Relaxed structures: I4/mmm Gd2BiO2(001) on Pm-3m ScRh3(100)

5 cells of Gd2BiO2(001) on 5 of ScRh3(100), with [210] along [012]; the film is strained by +0.2% and +0.2% in the plane and +0.0% along its normal. The learned potential PET-MAD placed the film on the substrate, for up to three pairs of terminations. DFT then relaxed up to 6 Å on each side of the interface, with the rest of the substrate held and the rest of the film rigid, and the same atoms of each slab alone.

The interface (10 Bi, 20 Gd, 20 O, 45 Rh and 15 Sc atoms), relaxed in r2SCAN+rVV10:
110
Lattice="3.8909 7.7817 0 -7.7817 3.8909 0 0 0 38.4" pbc="T T F"
Sc -7.779 3.891 7.54
Sc -3.888 3.891 7.54
Sc 0.003 3.891 7.54
Sc -3.888 7.782 7.54
Sc 0.003 7.782 7.54
Rh -1.944 1.946 7.566
Rh -5.835 5.836 7.566
Rh -1.944 5.836 7.566
Rh 1.947 5.836 7.566
Rh -1.944 9.727 7.566
Rh -3.891 1.946 9.449
Rh 0 1.946 9.449
Rh -5.836 3.89 9.449
Rh -1.945 3.89 9.449
Rh 1.946 3.891 9.449
Rh -3.891 5.837 9.449
Rh 0 5.837 9.449
Rh -1.945 7.781 9.449
Rh 1.946 7.781 9.449
Rh -3.891 9.728 9.449
Sc -0.002 0.003 11.394
Rh -1.946 1.947 11.377
Sc -3.893 3.894 11.394
Sc -0.002 3.894 11.394
Rh -5.837 5.838 11.377
Rh -1.946 5.838 11.377
Rh 1.945 5.838 11.377
Sc -3.893 7.784 11.394
Sc -0.002 7.784 11.394
Rh -1.946 9.729 11.377
Rh -3.876 1.958 13.321
Rh -0.003 1.97 13.332
Rh -5.847 3.908 13.321
Rh -1.924 3.894 13.333
Rh 1.922 3.891 13.332
Rh -3.891 5.838 13.311
Rh 0 5.816 13.333
Rh -1.935 7.768 13.321
Rh 1.943 7.784 13.311
Rh -3.907 9.719 13.321
Rh -1.946 9.729 15.149
Sc -3.875 3.942 15.218
Sc -3.907 7.734 15.215
Sc 0.048 7.768 15.219
Sc 3.84 7.801 15.214
Rh -1.944 1.978 15.259
Rh -5.868 5.841 15.256
Rh -1.914 5.835 15.258
Rh 1.941 5.806 15.255
Sc -0.002 3.892 15.373
Rh -3.85 9.682 17.049
Rh -3.936 1.998 17.057
Rh -5.887 3.851 17.052
Rh -1.899 7.827 17.054
Rh -0.016 1.885 17.213
Rh -2.006 3.908 17.216
Rh -3.892 5.839 17.16
Rh 0.015 5.897 17.214
Rh -5.775 7.769 17.211
Rh 1.947 7.78 17.16
Gd 0.015 3.881 19.564
Gd -5.409 4.682 19.638
Gd 3.104 6.235 19.639
Gd -2.338 6.965 19.639
Gd 0.821 9.306 19.638
O -1.525 2.707 20.743
O -4.252 3.096 20.737
O -6.982 3.502 20.736
O 1.558 5.053 20.743
O -1.156 5.421 20.745
O -6.592 6.229 20.741
O -0.766 8.148 20.736
O -3.497 8.553 20.735
O -3.874 5.825 20.797
O 1.963 7.771 20.797
Gd -1.929 9.715 21.843
Gd -0.353 1.169 21.868
Gd -2.695 4.25 21.87
Gd 0.388 6.592 21.869
Gd -5.054 7.399 21.869
Bi 0.016 3.88 24.16
Bi -5.431 4.658 24.16
Bi -2.318 6.992 24.16
Bi 0.794 9.327 24.16
Bi -4.653 10.105 24.16
Gd -0.379 1.155 26.362
Gd -2.714 4.268 26.362
Gd 0.399 6.602 26.362
Gd -5.048 7.38 26.362
Gd -1.935 9.715 26.362
O -1.544 2.709 27.439
O -4.266 3.099 27.438
O 1.569 5.044 27.439
O -1.153 5.434 27.438
O -3.878 5.822 27.439
O -6.6 6.212 27.438
O 1.96 7.768 27.438
O -0.766 8.156 27.439
O -3.488 8.546 27.438
O -3.1 11.269 27.439
Gd 0.012 3.874 28.539
Gd -5.435 4.652 28.539
Gd -2.322 6.987 28.539
Gd 0.79 9.321 28.539
Gd -4.657 10.099 28.539
Bi -0.377 1.163 30.998
Bi -2.712 4.276 30.998
Bi 0.401 6.61 30.998
Bi -5.046 7.388 30.998
Bi -1.933 9.723 30.998

The strained slab of I4/mmm Gd2BiO2(001) alone (10 Bi, 20 Gd and 20 O atoms), relaxed in r2SCAN+rVV10:
50
Lattice="3.8909 7.7817 0 -7.7817 3.8909 0 0 0 25.6" pbc="T T F"
Gd 0.013 3.88 7.158
Gd -5.434 4.659 7.158
Gd -2.321 6.993 7.158
Gd 0.792 9.328 7.158
Gd -4.656 10.106 7.158
O -1.543 2.713 8.171
O -4.267 3.102 8.171
O 1.57 5.048 8.171
O -1.154 5.437 8.171
O -3.878 5.826 8.171
O -6.601 6.215 8.171
O 1.959 7.771 8.171
O -0.765 8.161 8.171
O -3.489 8.55 8.171
O -3.099 11.273 8.171
Gd -0.376 1.157 9.403
Gd -2.711 4.27 9.403
Gd 0.402 6.604 9.403
Gd -5.045 7.382 9.403
Gd -1.932 9.717 9.403
Bi 0.012 3.881 11.488
Bi -5.435 4.659 11.488
Bi -2.323 6.993 11.488
Bi 0.79 9.328 11.488
Bi -4.657 10.106 11.488
Gd -0.383 1.156 13.69
Gd -2.718 4.269 13.69
Gd 0.395 6.603 13.69
Gd -5.052 7.381 13.69
Gd -1.94 9.716 13.69
O -1.548 2.71 14.766
O -4.27 3.1 14.766
O 1.565 5.045 14.766
O -1.157 5.435 14.766
O -3.883 5.823 14.766
O -6.605 6.213 14.766
O 1.955 7.769 14.766
O -0.77 8.158 14.766
O -3.492 8.547 14.766
O -3.104 11.27 14.766
Gd 0.008 3.875 15.866
Gd -5.439 4.653 15.866
Gd -2.327 6.988 15.866
Gd 0.786 9.322 15.866
Gd -4.661 10.1 15.866
Bi -0.381 1.164 18.326
Bi -2.716 4.277 18.326
Bi 0.397 6.611 18.326
Bi -5.05 7.389 18.326
Bi -1.938 9.724 18.326

The interface (10 Bi, 20 Gd, 20 O, 45 Rh and 15 Sc atoms), relaxed in r2SCAN+rVV10:
110
Lattice="3.8909 7.7817 0 -7.7817 3.8909 0 0 0 35.84" pbc="T T F"
Rh -1.944 1.946 6.781
Sc -7.779 3.891 6.754
Sc -3.888 3.891 6.754
Sc 0.003 3.891 6.754
Rh -5.835 5.836 6.781
Rh -1.944 5.836 6.781
Rh 1.947 5.836 6.781
Sc -3.888 7.782 6.754
Sc 0.003 7.782 6.754
Rh -1.944 9.727 6.781
Rh -3.891 1.946 8.664
Rh 0 1.946 8.664
Rh -5.836 3.89 8.664
Rh -1.945 3.89 8.664
Rh 1.946 3.891 8.664
Rh -3.891 5.837 8.664
Rh 0 5.837 8.664
Rh -1.945 7.781 8.664
Rh 1.946 7.781 8.664
Rh -3.891 9.728 8.664
Sc -0.002 0.003 10.609
Rh -1.946 1.947 10.591
Sc -3.893 3.894 10.609
Sc -0.002 3.894 10.609
Rh -5.837 5.838 10.591
Rh -1.946 5.838 10.591
Rh 1.945 5.838 10.591
Sc -3.893 7.784 10.609
Sc -0.002 7.784 10.609
Rh -1.946 9.729 10.591
Rh -0.053 1.937 12.521
Rh -5.827 3.844 12.521
Rh -1.945 3.894 12.523
Rh 1.931 3.946 12.519
Rh -3.843 5.851 12.52
Rh -3.893 9.732 12.523
Rh 0.003 5.887 12.572
Rh -1.899 7.782 12.571
Rh 1.897 7.789 12.571
Rh -0.005 9.683 12.57
Rh -5.842 5.843 14.207
Sc -3.804 3.847 14.428
Sc -0.087 3.943 14.435
Sc 3.835 7.699 14.437
Sc -3.851 7.874 14.427
Rh -1.962 1.905 14.549
Rh -1.932 5.89 14.543
Rh 1.896 5.855 14.55
Rh -1.901 9.716 14.542
Sc 0.002 7.787 14.717
Rh 0.133 1.984 16.182
Rh -5.872 4.031 16.168
Rh -4.029 5.809 16.17
Rh -5.806 7.65 16.184
Rh -1.952 3.902 16.493
Rh -3.884 9.735 16.493
Rh -3.922 2.068 16.574
Rh 0.018 5.732 16.578
Rh -2.065 7.761 16.567
Rh 2.052 7.809 16.586
Bi -0.019 7.799 18.312
Bi -1.163 2.145 18.394
Bi 2.124 5.07 18.391
Bi -2.758 5.666 18.397
Bi -2.137 10.556 18.401
Gd -5.85 5.864 20.462
Gd -3.512 2.747 20.592
Gd -0.405 5.093 20.59
Gd 2.704 7.419 20.592
Gd -2.732 8.203 20.59
O 0.399 0.817 21.628
O 0.775 3.507 21.626
O -4.693 4.333 21.629
O -4.318 7.023 21.626
O -2.348 1.188 21.711
O -1.958 3.921 21.698
O 1.145 6.254 21.71
O -1.571 6.652 21.709
O -1.173 9.367 21.71
O -3.904 9.756 21.697
Gd -0.769 2.358 22.808
Gd -6.234 3.164 22.808
Gd 2.315 4.676 22.807
Gd -3.148 5.482 22.808
Gd -0.015 7.811 22.858
Bi -3.516 2.753 24.979
Bi -0.403 5.088 24.979
Bi -5.85 5.866 24.979
Bi 2.71 7.422 24.979
Bi -2.738 8.2 24.979
Gd -0.79 2.363 27.024
Gd -6.237 3.141 27.024
Gd 2.323 4.698 27.024
Gd -3.124 5.476 27.024
Gd -0.012 7.81 27.024
O 0.38 0.807 28.245
O -2.342 1.198 28.245
O 0.77 3.532 28.245
O -1.955 3.92 28.245
O -4.677 4.311 28.245
O 1.158 6.255 28.245
O -1.564 6.645 28.245
O -4.289 7.033 28.245
O -1.177 9.367 28.245
O -3.899 9.758 28.245
Gd -3.511 2.754 29.191
Gd -0.398 5.088 29.191
Gd -5.845 5.866 29.191
Gd 2.715 7.423 29.191
Gd -2.733 8.201 29.191

The strained slab of I4/mmm Gd2BiO2(001) alone (10 Bi, 20 Gd and 20 O atoms), relaxed in r2SCAN+rVV10:
50
Lattice="3.8909 7.7817 0 -7.7817 3.8909 0 0 0 25.6" pbc="T T F"
Bi -1.495 2.45 7.231
Bi -0.05 8.354 7.161
Bi -4.78 8.537 7.233
Bi -2.33 10.421 7.159
Bi -3.138 5.494 7.363
Gd -0.501 5.11 9.617
Gd -5.772 5.879 9.618
Gd 2.7 7.44 9.603
Gd -3.541 2.784 9.769
Gd -2.733 8.205 9.768
O 0.385 0.821 10.705
O 0.754 3.549 10.683
O 1.124 6.277 10.705
O -2.335 1.195 10.828
O -3.938 9.794 10.829
O -1.958 3.95 10.864
O -4.715 4.355 10.859
O -1.558 6.634 10.858
O -4.315 7.04 10.865
O -1.191 9.385 10.908
Gd -0.753 2.369 11.871
Gd -6.285 3.182 11.939
Gd 2.262 4.73 11.871
Gd 0.012 7.807 11.939
Gd -3.136 5.495 11.977
Bi -3.525 2.771 14.144
Bi -0.413 5.106 14.144
Bi -5.86 5.884 14.144
Bi 2.7 7.44 14.144
Bi -2.747 8.218 14.144
Gd -0.799 2.381 16.189
Gd -6.247 3.159 16.189
Gd 2.313 4.716 16.189
Gd -3.134 5.494 16.189
Gd -0.021 7.828 16.189
O 0.37 0.825 17.41
O -2.352 1.216 17.41
O 0.761 3.55 17.41
O -1.965 3.938 17.41
O -4.687 4.329 17.41
O 1.148 6.272 17.41
O -1.574 6.663 17.41
O -4.299 7.051 17.41
O -1.186 9.385 17.41
O -3.908 9.776 17.41
Gd -3.52 2.772 18.356
Gd -0.408 5.106 18.356
Gd -5.855 5.884 18.356
Gd 2.705 7.441 18.356
Gd -2.742 8.219 18.356

The interface (10 Bi, 20 Gd, 20 O, 45 Rh and 15 Sc atoms), relaxed in r2SCAN+rVV10:
110
Lattice="3.8909 7.7817 0 -7.7817 3.8909 0 0 0 35.84" pbc="T T F"
Rh -3.889 1.945 6.584
Rh 0.002 1.945 6.584
Rh -5.834 3.884 6.585
Rh -1.943 3.884 6.585
Rh -3.889 5.836 6.584
Rh 0.002 5.836 6.584
Rh -5.834 7.775 6.585
Rh -1.943 7.775 6.585
Rh 1.948 7.775 6.585
Rh -3.889 9.727 6.584
Rh -1.945 1.944 8.411
Sc -7.779 3.893 8.436
Sc -3.889 3.893 8.436
Sc 0.002 3.893 8.436
Rh -5.835 5.835 8.411
Rh -1.944 5.835 8.411
Rh 1.946 5.835 8.411
Sc -3.889 7.784 8.436
Sc 0.002 7.784 8.436
Rh -1.945 9.726 8.411
Rh -3.889 1.944 10.357
Rh 0.001 1.944 10.357
Rh -5.836 3.887 10.357
Rh -1.945 3.887 10.357
Rh -3.889 5.835 10.357
Rh 0.001 5.835 10.357
Rh -5.836 7.778 10.357
Rh -1.945 7.778 10.357
Rh 1.946 7.778 10.357
Rh -3.889 9.726 10.357
Rh -1.933 1.915 12.272
Sc -3.917 3.87 12.287
Sc 0.026 3.909 12.287
Rh -5.835 5.834 12.291
Rh 1.956 5.849 12.298
Rh -1.957 5.863 12.272
Sc -3.91 7.806 12.311
Sc 0 7.78 12.297
Rh -1.955 9.71 12.299
Sc -3.871 11.645 12.311
Rh -1.946 3.89 14.124
Rh 0.023 1.944 14.197
Rh -3.913 5.835 14.197
Rh 0.034 5.859 14.248
Rh -0.036 9.701 14.248
Rh -5.836 3.88 14.288
Rh 1.945 3.899 14.286
Rh 1.948 7.742 14.256
Rh -1.948 7.817 14.257
Rh -3.89 9.726 14.32
Rh -1.952 1.941 16.021
Sc -3.745 3.881 16.04
Sc -0.148 3.898 16.038
Rh -1.94 5.839 16.027
Sc -0.025 0.104 16.143
Sc -3.867 7.679 16.143
Rh -5.837 5.838 16.207
Sc 0.002 7.78 16.191
Rh 1.972 5.772 16.301
Rh -1.973 9.79 16.305
Bi 1.447 3.649 18.365
Bi -5.338 4.148 18.367
Bi -3.894 9.733 18.443
Bi -2.221 1.289 18.505
Bi -1.697 6.539 18.505
Gd -1.954 3.909 20.636
Gd 1.169 6.261 20.625
Gd -1.185 9.338 20.628
Gd 0.36 0.801 20.721
Gd -4.264 7.017 20.726
O -3.526 2.739 21.734
O -0.381 5.079 21.731
O -0.799 2.387 21.793
O 2.331 4.706 21.788
O -3.107 5.43 21.796
O -5.844 5.854 21.818
O 2.695 7.412 21.803
O -0.007 7.799 21.755
O -2.71 8.187 21.808
O -2.347 10.894 21.789
Gd -2.365 1.198 22.909
Gd 0.772 3.543 22.922
Gd -4.679 4.275 22.922
Gd -1.54 6.619 22.911
Gd -3.899 9.746 22.933
Bi 0.381 0.796 25.092
Bi -1.953 3.909 25.092
Bi 1.16 6.243 25.092
Bi -4.288 7.021 25.092
Bi -1.175 9.356 25.092
Gd -2.34 1.184 27.137
Gd 0.773 3.519 27.137
Gd -4.674 4.297 27.137
Gd -1.562 6.631 27.137
Gd -3.896 9.744 27.137
O -0.78 2.354 28.358
O -3.505 2.741 28.358
O -6.227 3.132 28.358
O 2.333 4.688 28.358
O -0.392 5.076 28.358
O -3.114 5.466 28.358
O -5.84 5.854 28.358
O 2.72 7.41 28.358
O -0.002 7.801 28.358
O -2.727 8.188 28.358
Gd 0.386 0.797 29.304
Gd -1.948 3.909 29.304
Gd 1.165 6.244 29.304
Gd -4.283 7.022 29.304
Gd -1.17 9.357 29.304
